Relaxed structures: Al0.125Ga0.875As/AlAs0.5625Sb0.4375 on AlAs0.875Sb0.125(001)

Each layer is strained to the substrate's lattice, and an alloy is one quasirandom cell.

Bulk AlAs0.5625Sb0.4375, strained in its (001) plane (16 Al, 9 As and 7 Sb atoms), relaxed in r2SCAN+rVV10:
32
Lattice="8.1006 0 0 0 8.1006 0 0 0 12.0465" pbc="T T T"
Al 0.116 0.115 0.749
Al 0.024 3.945 0.844
Al 3.921 0 0.87
Al 4.039 4.042 0.961
As 1.976 0.037 2.329
Sb 6.108 0.024 2.305
As 1.991 4.017 2.319
As 6.119 4.005 2.319
Al 1.924 6.072 3.666
Al 2.013 2.034 3.771
Al 6.2 5.971 3.788
Al 6.079 2.109 3.892
As 0.045 2.039 5.24
As 3.997 2.043 5.23
As 0.062 6.06 5.245
Sb 4.015 6.065 5.245
Al 0.093 0.005 6.64
Al 3.945 0.122 6.747
Al 0.109 4.045 6.659
Al 3.931 3.935 6.768
As 1.982 0.04 8.219
Sb 6.105 0.045 8.224
As 1.981 4.012 8.222
Sb 6.105 4.01 8.224
Al 2.015 6.063 9.577
Al 1.924 2.041 9.696
Al 6.068 6.079 9.792
Al 6.204 2.026 9.916
Sb 4.001 2.046 11.318
As 0.081 2.055 11.326
Sb 3.977 6.048 11.323
Sb 0.059 6.057 11.32

A superlattice of the two layers (28 Al, 39 As, 20 Ga and 9 Sb atoms), relaxed in r2SCAN:
96
Lattice="8.1006 0 0 0 8.1006 0 0 0 34.8201" pbc="T T T"
Al 8.098 0.004 0.602
Ga 0.02 4.044 0.642
Ga 4.057 0.074 0.665
Ga 4.032 3.983 0.701
As 2.011 0.016 2.042
As 6.095 0.017 2.048
As 2.013 4.034 2.09
As 6.09 4.035 2.059
Ga 6.075 6.077 3.446
Ga 2.007 2.014 3.489
Al 6.092 2.023 3.475
Ga 2.027 6.085 3.456
As 4.053 2.023 4.863
As 8.096 2.021 4.897
As 4.053 6.078 4.861
As 8.1 6.079 4.863
Ga 4.051 0 6.274
Ga 0.002 4.057 6.281
Ga 4.049 4.05 6.27
Ga 0 8.093 6.286
As 2.029 4.054 7.683
As 6.073 4.053 7.682
As 2.028 8.097 7.684
As 6.074 8.098 7.683
Ga 2.026 2.026 9.089
Ga 6.075 2.024 9.086
Ga 2.027 6.075 9.091
Ga 6.075 6.076 9.088
As 4.053 2.021 10.496
As 8.098 2.019 10.498
As -0.001 6.08 10.497
As 4.052 6.08 10.493
Ga 4.06 4.055 11.889
Ga 8.092 4.051 11.891
Al 0 8.098 11.911
Ga 4.049 8.096 11.91
As 2.029 4.053 13.272
As 6.072 4.05 13.312
As 2.026 8.097 13.32
As 6.075 8.099 13.319
Al 6.064 2.025 14.718
Ga 2.04 2.052 14.693
Ga 2.026 6.047 14.707
Ga 6.074 6.073 14.729
As 0.011 2.049 16.09
As 4.042 2.047 16.135
As 0.012 6.053 16.135
As 4.037 6.051 16.139
Al 0.084 0.024 17.465
Al 3.957 8.1 17.498
Al 4.054 4.049 17.589
Al 8.098 4.027 17.557
As 2.005 0.02 18.971
Sb 6.086 0.012 19.018
As 2.011 4.034 18.971
As 6.093 4.024 19.017
Al 1.953 6.074 20.346
Al 2.016 2.032 20.417
Al 6.18 5.969 20.504
Al 6.076 2.116 20.574
As 0.053 2.041 21.91
As 3.988 2.045 21.91
As 0.074 6.06 21.92
Sb 4.009 6.066 21.967
Al 0.095 0.006 23.322
Al 0.109 4.044 23.342
Al 3.943 0.134 23.446
Al 3.926 3.926 23.468
As 1.978 0.042 24.914
Sb 6.109 0.049 24.921
As 1.975 4.008 24.919
Sb 6.107 4.007 24.924
Al 2.012 6.062 26.273
Al 1.926 2.039 26.396
Al 6.065 6.081 26.497
Al 6.211 2.025 26.624
Sb 4 2.041 28.026
As 0.091 2.054 28.032
Sb 3.968 6.049 28.03
Sb 0.062 6.06 28.027
Al 0.126 0.118 29.51
Al 0.035 3.943 29.599
Al 3.904 8.1 29.636
Al 4.026 4.04 29.717
Sb 6.107 0.029 31.047
As 1.969 0.043 31.121
As 1.988 4.011 31.105
As 6.119 3.996 31.051
Al 6.215 5.963 32.508
Al 1.902 6.068 32.459
Al 2.016 2.038 32.589
Al 6.077 2.113 32.638
As 0.009 2.041 34.026
As 4.036 2.048 34.024
As 0.021 6.057 34.026
Sb 4.045 6.06 33.965
